Relaxed structures from a DFT study of an O vacancy near the interface of amorphous Al2O3 on amorphous In3GaZn2O8

They can include metastable forms and reference structures, such as a clean host or a free molecule. Learned potentials proposed many of the starting structures, and made any amorphous part.

A periodic cell (Al52Ga10In30O157Zn20, charge +1, net moment 1 μB), relaxed in HSE06:
269
Lattice="11 0 0 0 11 0 0 0 26.1985" pbc="T T T"
O 7.536 9.467 0.245
O 0.313 10.05 0.199
In 8.231 3.53 0.403
O 5.51 7.173 0.565
In 2.571 3.755 0.663
Zn 6.93 0.225 0.815
Zn 3.587 0.344 0.772
O 9.23 5.176 1.01
Ga 5.729 5.302 1.038
O 5.998 3.208 1.146
In 3.456 7.469 1.085
O 1.31 7.708 1.124
In 9.38 9.086 1.072
O 3.861 5.224 1.413
In 0.092 6.011 1.411
Zn 0.049 2.422 1.618
O 9.179 2.261 1.71
O 3.26 9.673 1.738
O 3.294 2.039 1.918
Zn 1.324 9.704 1.944
O 1.04 3.982 2.269
O 5.85 0.133 2.436
O 9.459 7.487 2.393
O 0.858 0.794 2.564
O 8.849 10.501 2.57
O 6.523 5.683 2.737
Zn 8.463 5.727 2.717
In 5.352 2.133 2.776
O 3.914 7.268 3.138
Zn 4.116 5.176 3.416
Ga 10.319 0.091 3.491
Ga 2.34 1.535 3.473
Zn 8.871 2.71 3.542
O 0.563 6.502 3.604
O 0.238 9.439 3.623
In 4.258 9.446 3.567
O 7.155 1.963 3.95
O 9.434 4.497 4.016
Ga 10.195 7.733 4.104
O 4.723 3.51 4.186
O 6.128 8.937 4.197
In 7.252 10.702 4.152
O 3.516 0.343 4.284
In 0.64 4.437 4.311
Zn 2.311 7.098 4.274
O 10.027 1.472 4.617
In 6.421 6.906 4.565
O 2.656 5.268 4.83
O 1.76 2.577 4.878
O 8.53 7.14 4.988
O 2.929 8.696 5.213
Zn 1.172 9.486 5.37
In 6.308 2.885 5.617
O 8.801 10.172 5.597
O 6.851 4.993 5.672
O 10.82 8.103 5.888
Zn 4.325 0.507 6.032
O 6.348 0.505 5.997
In 8.947 4.99 6.049
In 3.117 3.87 6.198
O 5.166 6.936 6.249
O 0.085 4.854 6.287
In 9.132 1.045 6.485
Zn 1.149 1.588 6.515
O 4.515 2.385 6.612
O 8.106 2.95 6.761
In 8.857 8.406 6.816
O 1.161 10.652 6.855
Zn 0.354 6.575 7.056
In 3.868 8.238 7.085
Zn 5.847 5.466 7.298
O 10.589 1.987 7.514
O 9.32 6.429 7.639
O 4.325 10.274 7.588
O 2.11 2.831 7.736
O 1.757 7.763 7.852
O 7.163 8.77 7.964
In 6.43 10.777 8.003
O 4.161 4.703 8.066
Ga 0.891 9.464 8.198
O 8.341 0.566 8.418
In 3.989 2.532 8.69
O 10.148 9.168 8.805
In 7.772 2.782 8.854
O 6.8 4.845 8.929
O 5.945 1.712 8.958
In 0.351 3.012 9.089
O 4.362 7.987 9.164
Zn 8.627 5.601 9.256
O 9.425 3.85 9.713
Zn 2.232 7.528 9.802
In 6.521 8.085 9.802
O 1.791 9.649 9.805
In 3.91 10.074 9.778
O 3.262 1.041 9.938
In 4.772 5.24 10.021
In 9.269 0.104 10.193
O 6.018 10.091 10.243
O 10.863 1.339 10.378
O 1.762 3.788 10.375
O 8.467 7.201 10.429
Ga 10.105 8.082 10.351
Zn 1.519 0.447 10.641
O 0.484 6.946 10.631
O 4.562 3.289 10.708
O 7.962 1.71 10.909
Zn 5.943 1.808 10.965
O 3.174 6.338 11.027
O 5.966 6.527 11.157
Ga 2.921 2.841 11.552
O 9.812 9.53 11.551
In 1.38 5.377 11.815
In 9.232 2.984 11.889
O 3.657 9.47 11.94
Zn 7.825 6.459 12.201
O 2.105 1.343 12.288
In 4.447 7.465 12.308
Zn 5.559 10.284 12.327
O 10.818 4.056 12.451
O 5.38 1.117 12.648
O 7.918 4.562 12.634
O 2.843 4.166 12.817
O 6.167 8.568 12.821
Ga 9.918 8.988 13.337
O 10.057 1.458 13.353
Ga 0.876 1.438 13.609
O 8.653 7.632 13.574
In 2.498 9.464 13.674
O 0.614 8.434 13.822
O 0.925 5.739 13.979
O 3.409 7.553 14.03
O 5.52 3.614 14.174
Al 7.205 4.109 14.157
Al 0.092 4.237 14.153
Ga 5.951 1.71 14.272
Zn 3.765 4.299 14.405
O 7.695 2.426 14.487
In 7.12 8.715 14.624
O 1.417 10.985 14.598
O 1.082 2.899 14.718
O 6.539 10.72 14.795
O 9.431 9.975 14.865
Al 0.743 7.101 14.994
In 9.16 1.129 15.243
O 9.776 4.47 15.287
O 7.258 5.556 15.268
O 3.1 9.386 15.76
O 4.091 5.757 15.89
Al 8.932 5.908 15.862
O 10.162 7.23 15.9
Al 3.664 7.637 15.854
O 5.677 7.672 15.942
O 5.223 1.527 16.039
O 1.949 6.875 16.238
O 3.072 3.519 16.304
Al 9.777 8.963 16.325
Al 1.853 10.521 16.305
Al 5.8 5.846 16.362
Al 6.237 0.141 16.474
Al 1.327 2.64 16.472
O 10.442 2.139 16.654
Al 2.48 5.218 16.716
O 8.064 8.595 16.655
O 7.866 0.7 16.93
O 2.062 1.141 16.952
Al 4.558 2.829 17.021
O 0.309 9.705 16.951
O 0.82 4.341 17.064
Al 10.078 3.808 17.15
O 5.789 4.127 17.192
O 8.762 5.003 17.442
O 5.536 9.838 17.415
Al 6.541 8.269 17.507
O 3.904 7.761 17.874
O 6.638 6.376 17.954
Al 7.206 4.486 18.169
Al 4.104 9.422 18.346
O 2.591 10.245 18.254
Al 7.845 1.374 18.545
O 4.15 2.071 18.544
O 2.688 5.326 18.474
Al 0.841 9.611 18.697
Al 2.484 1.133 18.788
O 1.396 2.629 18.879
O 9.941 3.417 18.997
Al 2.77 6.995 18.977
Al 1.31 4.407 19.149
O 1.324 7.954 19.129
O 6.392 0.599 19.192
O 6.811 8.522 19.268
O 10.17 9.08 19.301
O 9.287 0.901 19.428
O 0.067 5.645 19.415
O 0.765 0.254 19.523
Al 10.815 1.907 19.506
Al 7.215 6.81 19.705
O 7.473 4.717 19.894
Al 9.438 4.952 19.913
O 8.95 6.736 19.913
Al 10.678 7.38 19.863
Al 5.011 1.549 20.041
O 4.514 9.37 20.143
Al 6.337 9.989 20.32
Al 9.454 10.341 20.268
O 3.29 0.874 20.468
O 3.432 6.803 20.596
O 1.886 4.343 20.943
O 5.929 6.394 20.874
O 5.877 2.839 21.01
O 7.941 10.219 21.064
O 0.396 1.95 21.255
Al 4.832 7.776 21.328
Al 0.921 0.232 21.442
O 5.532 0.37 21.418
Al 6.108 4.639 21.357
O 1.998 9.819 21.506
Al 3.737 10.434 21.521
O 9.836 4.606 21.602
O 0.135 7.393 21.58
Al 2.955 5.539 21.72
O 10.383 10.439 21.731
O 6.159 8.801 21.968
Al 1.343 3.114 22.097
Al 6.489 1.677 22.334
O 4.354 4.584 22.256
Al 1.648 8.178 22.375
Al 0.087 5.764 22.516
O 3.598 8.372 22.561
O 8.14 2.317 22.702
Al 7.527 9.609 22.666
O 7.16 4.872 22.839
O 1.865 6.35 22.833
O 2.719 2.432 23.026
Al 8.805 4.132 22.978
O 0.616 4.08 23.334
O 3.931 10.929 23.311
O 0.982 0.431 23.41
Al 10.42 10.029 23.424
Al 4.115 3.384 23.536
O 8.948 8.924 23.463
O 6.995 0.106 23.562
O 5.547 2.363 23.71
O 9.748 5.904 23.708
O 0.694 8.814 23.84
Al 2.602 0.87 23.884
O 4.981 6.519 23.979
Al 6.497 5.792 24.224
Al 4.099 7.969 24.197
Al 8.542 1.553 24.27
Al 5.376 10.845 24.348
Al 9.2 7.394 24.397
O 9.806 0.341 24.564
O 9.329 3.376 24.599
O 7.507 7.136 24.827
O 5.346 9.139 24.81
Al 0.062 3.828 24.97
O 3.982 3.387 25.312
O 2.774 8.065 25.331
Al 0.494 0.593 25.371
O 2.307 0.601 25.554
O 7.44 1.806 25.648
Al 5.663 2.588 25.605
O 6.539 4.641 25.57
Al 0.971 8.403 25.607
O 5.166 0.773 25.849
O 10.218 7.765 25.776
Al 6.5 8.231 25.805
O 0.426 2.313 25.855
O 1.002 4.927 25.973

A periodic cell (Al52Ga10In30O157Zn20), relaxed in HSE06:
269
Lattice="11 0 0 0 11 0 0 0 26.1985" pbc="T T T"
O 7.533 9.465 0.246
O 0.314 10.058 0.197
In 8.25 3.526 0.373
O 5.53 7.179 0.6
In 2.572 3.759 0.65
Zn 6.912 0.221 0.805
Zn 3.579 0.348 0.762
O 9.233 5.174 1.016
Ga 5.736 5.298 1.037
O 5.985 3.207 1.141
In 3.464 7.47 1.081
O 1.312 7.713 1.125
In 9.38 9.092 1.069
O 3.863 5.225 1.412
In 0.091 6.018 1.395
Zn 0.05 2.422 1.606
O 9.179 2.268 1.707
O 3.26 9.679 1.737
O 3.293 2.039 1.919
Zn 1.324 9.708 1.94
O 1.045 3.98 2.263
O 5.851 0.13 2.439
O 9.454 7.492 2.395
O 0.859 0.8 2.568
O 8.853 10.499 2.578
O 6.524 5.671 2.747
Zn 8.465 5.722 2.717
In 5.353 2.134 2.772
O 3.914 7.272 3.137
Zn 4.123 5.174 3.414
Ga 10.324 0.094 3.494
Ga 2.342 1.538 3.476
Zn 8.869 2.709 3.539
O 0.563 6.503 3.598
O 0.244 9.442 3.626
In 4.261 9.448 3.564
O 7.154 1.961 3.953
O 9.435 4.494 4.019
Ga 10.196 7.734 4.103
O 4.724 3.506 4.187
O 6.129 8.939 4.203
In 7.256 10.704 4.158
O 3.515 0.341 4.288
In 0.643 4.439 4.302
Zn 2.31 7.099 4.27
O 10.022 1.471 4.622
In 6.429 6.905 4.565
O 2.661 5.267 4.826
O 1.76 2.578 4.884
O 8.534 7.143 4.993
O 2.93 8.694 5.215
Zn 1.176 9.489 5.375
In 6.305 2.879 5.623
O 8.803 10.174 5.61
O 6.857 4.988 5.671
O 10.825 8.103 5.885
Zn 4.327 0.5 6.037
O 6.351 0.507 6.008
In 8.953 4.981 6.053
In 3.112 3.875 6.207
O 5.168 6.927 6.242
O 0.095 4.859 6.278
In 9.139 1.046 6.498
Zn 1.147 1.6 6.532
O 4.505 2.38 6.614
O 8.104 2.947 6.766
In 8.867 8.406 6.83
O 1.152 10.659 6.86
Zn 0.358 6.576 7.055
In 3.875 8.23 7.086
Zn 5.857 5.465 7.297
O 10.584 2.019 7.517
O 9.327 6.419 7.639
O 4.331 10.26 7.582
O 2.105 2.843 7.753
O 1.763 7.761 7.854
O 7.168 8.764 7.972
In 6.435 10.774 8.016
O 4.162 4.705 8.055
Ga 0.896 9.466 8.203
O 8.349 0.566 8.432
In 3.986 2.525 8.696
O 10.152 9.144 8.785
In 7.779 2.79 8.864
O 6.804 4.843 8.924
O 5.952 1.724 8.957
In 0.348 3.018 9.118
O 4.377 7.972 9.163
Zn 8.628 5.602 9.263
O 9.424 3.855 9.732
Zn 2.212 7.523 9.81
In 6.529 8.094 9.825
O 1.789 9.637 9.813
In 3.917 10.049 9.784
O 3.278 1.008 9.91
In 4.754 5.252 10.011
In 9.266 0.124 10.22
O 6.023 10.104 10.232
O 10.888 1.321 10.363
O 1.748 3.822 10.403
O 8.466 7.204 10.428
Ga 10.101 8.09 10.351
O 0.47 6.948 10.647
Zn 1.551 0.457 10.653
O 4.54 3.297 10.703
O 7.961 1.721 10.922
Zn 5.928 1.797 10.955
O 3.16 6.343 11.024
O 5.967 6.509 11.148
O 9.821 9.543 11.542
Ga 2.916 2.905 11.594
In 1.356 5.4 11.863
O 3.654 9.463 11.943
In 9.205 2.987 11.951
Zn 7.83 6.466 12.211
O 2.108 1.395 12.286
In 4.455 7.451 12.305
Zn 5.537 10.298 12.381
O 10.817 4.033 12.489
O 5.364 1.14 12.639
O 7.918 4.579 12.663
O 6.173 8.569 12.771
O 2.857 4.224 12.855
Ga 9.913 9.003 13.338
O 10.06 1.457 13.369
O 8.64 7.667 13.543
Ga 0.885 1.449 13.625
In 2.478 9.408 13.668
O 0.592 8.406 13.836
O 0.87 5.74 13.998
O 3.408 7.5 14.016
O 5.53 3.629 14.178
Al 7.214 4.13 14.197
Al 0.067 4.226 14.201
Ga 5.954 1.729 14.264
Zn 3.797 4.361 14.441
O 7.708 2.43 14.47
In 7.088 8.691 14.614
O 1.418 10.964 14.56
O 6.485 10.707 14.745
O 1.071 2.894 14.757
O 9.448 9.989 14.853
Al 0.7 7.088 15.034
In 9.162 1.127 15.273
O 9.748 4.458 15.339
O 7.262 5.563 15.31
O 3.088 9.359 15.725
O 4.121 5.753 15.945
O 10.121 7.221 15.944
Al 3.69 7.621 15.851
O 5.653 7.698 15.901
O 5.258 1.55 16.032
Al 8.898 5.878 15.988
O 1.951 6.859 16.228
O 3.084 3.524 16.325
Al 9.754 8.982 16.323
Al 1.86 10.506 16.271
Al 6.235 0.123 16.441
Al 1.349 2.639 16.524
Al 5.842 5.843 16.476
O 8.042 8.648 16.622
O 10.451 2.116 16.7
Al 2.49 5.216 16.742
O 7.881 0.591 16.905
O 2.099 1.118 16.901
O 0.311 9.703 16.924
Al 4.595 2.853 17.024
O 0.808 4.352 17.055
Al 10.074 3.787 17.171
O 5.813 4.149 17.27
O 5.499 9.849 17.394
O 8.732 4.938 17.533
Al 6.538 8.316 17.503
O 6.624 6.545 17.919
O 3.871 7.761 17.872
O 2.597 10.243 18.233
Al 7.312 3.932 18.252
Al 4.101 9.412 18.357
Al 7.83 1.417 18.487
O 4.179 2.049 18.516
O 2.629 5.322 18.496
Al 2.527 1.12 18.746
Al 0.834 9.624 18.668
O 1.44 2.603 18.797
Al 2.729 6.995 18.969
O 10.139 3.495 19.051
Al 1.192 4.396 19.113
O 1.314 7.994 19.145
O 6.404 0.557 19.195
O 6.822 8.573 19.276
O 10.151 9.115 19.27
O 9.299 0.928 19.396
O 0.047 5.733 19.402
O 0.784 0.244 19.508
Al 10.85 1.888 19.47
Al 7.191 6.789 19.62
O 7.465 4.732 19.871
Al 9.418 5.019 19.883
O 8.921 6.786 19.921
Al 10.648 7.432 19.868
Al 5.045 1.542 20.008
O 4.514 9.376 20.154
Al 9.442 10.379 20.245
Al 6.361 10.008 20.305
O 3.312 0.877 20.441
O 3.416 6.819 20.58
O 5.923 6.414 20.849
O 1.839 4.343 20.914
O 5.868 2.856 20.993
O 7.95 10.25 21.087
O 0.428 1.937 21.226
Al 6.128 4.664 21.309
Al 4.831 7.792 21.298
Al 0.935 0.222 21.412
O 5.538 0.388 21.43
O 2.029 9.832 21.528
Al 3.759 10.464 21.507
O 9.813 4.642 21.584
O 0.122 7.427 21.586
Al 2.933 5.532 21.671
O 10.397 10.435 21.707
O 6.147 8.816 21.992
Al 1.342 3.113 22.079
O 4.34 4.602 22.235
Al 6.477 1.71 22.31
Al 1.66 8.172 22.367
Al 0.074 5.771 22.488
O 3.599 8.327 22.57
O 8.134 2.313 22.692
Al 7.532 9.607 22.663
O 7.155 4.872 22.827
O 1.849 6.333 22.805
O 2.722 2.436 23.016
Al 8.801 4.123 22.957
O 0.595 4.064 23.314
O 3.934 10.927 23.31
O 0.975 0.436 23.414
Al 10.43 10.028 23.401
Al 4.114 3.405 23.517
O 8.957 8.925 23.459
O 7.015 0.107 23.589
O 5.549 2.381 23.703
O 9.766 5.909 23.716
O 0.704 8.817 23.841
Al 2.602 0.873 23.872
O 4.977 6.487 24.064
Al 8.491 1.496 24.247
Al 6.511 5.782 24.223
Al 4.103 7.947 24.199
Al 5.378 10.833 24.341
Al 9.21 7.398 24.39
O 9.797 0.33 24.551
O 9.314 3.384 24.591
O 7.516 7.134 24.825
O 5.342 9.13 24.818
Al 0.049 3.83 24.95
Al 0.487 0.598 25.348
O 3.982 3.394 25.302
O 2.777 8.062 25.337
O 2.303 0.614 25.547
Al 5.659 2.589 25.597
O 6.561 4.638 25.577
Al 0.973 8.409 25.603
O 7.433 1.799 25.651
O 5.161 0.77 25.84
O 0.411 2.315 25.846
O 10.221 7.767 25.781
Al 6.502 8.22 25.803
O 0.997 4.922 25.963
